Relaxed structures: P6/mmm YSi2(10-10) on Pa-3 RuS2(100)

2 cells of YSi2(10-10) on 1 of RuS2(100), with [1-21-3] along [010]; the film is strained by −0.1% and −2.3% in the plane and +2.0% along its normal. The learned potential PET-MAD placed the film on the substrate, for up to three pairs of terminations. DFT then relaxed up to 6 Å on each side of the interface, with the rest of the substrate held and the rest of the film rigid, and the same atoms of each slab alone.

The strained slab of P6/mmm YSi2(10-10) alone (16 Si and 8 Y atoms), relaxed in r2SCAN+rVV10:
24
Lattice="5.6178 0 0 0 5.6178 0 0 0 26.88" pbc="T T F"
Si 5.59 2.774 7.013
Si 2.78 5.582 7.013
Y 2.782 2.773 8.147
Y 5.59 5.582 8.147
Si 5.591 2.774 9.287
Si 2.782 5.582 9.286
Si 1.375 1.366 10.519
Si 4.184 4.175 10.518
Y 4.185 1.367 11.725
Y 1.376 4.175 11.725
Si 1.377 1.366 12.825
Si 4.186 4.175 12.825
Si 5.59 2.77 14.056
Si 2.781 5.579 14.056
Y 2.782 2.77 15.162
Y 5.59 5.579 15.162
Si 5.591 2.77 16.377
Si 2.782 5.579 16.377
Si 1.387 1.374 17.62
Si 4.196 4.183 17.62
Y 4.189 1.374 18.799
Y 1.38 4.183 18.799
Si 1.376 1.374 19.9
Si 4.185 4.183 19.9
